Relaxed crystal structures

K2Zr(BO3)2 (R-3m), relaxed in HSE06:
{"group": "R-3m", "cell": {"a": 5.288, "c": 17.795}, "sites": [["K", "6c", 0, 0, 0.2103], ["Zr", "3a", 0, 0, 0], ["B", "6c", 0, 0, 0.4023], ["O", "18h", 0.15, 0.85, 0.5971]]}

TlIn(BO3)2 (R-3), relaxed in HSE06:
{"group": "R-3", "cell": {"a": 4.89, "c": 15.859}, "sites": [["In", "3a", 0, 0, 0], ["Tl", "3b", 0, 0, 0.5], ["B", "6c", 0, 0, 0.252], ["O", "18f", 0.2859, 0.0104, 0.2519]]}

PbZn(BO3)2 (R-3), relaxed in HSE06:
{"group": "R-3", "cell": {"a": 4.795, "c": 15.349}, "sites": [["Pb", "3a", 0, 0, 0], ["Zn", "3b", 0, 0, 0.5], ["B", "6c", 0, 0, 0.2499], ["O", "18f", 0.2826, -0.0075, 0.2499]]}

SbBO4 (I-4), relaxed in HSE06:
{"group": "I-4", "cell": {"a": 4.78, "c": 7.063}, "sites": [["Sb", "2a", 0, 0, 0], ["B", "2c", 0, 0.5, 0.25], ["O", "8g", 0.1565, 0.295, 0.1375]]}
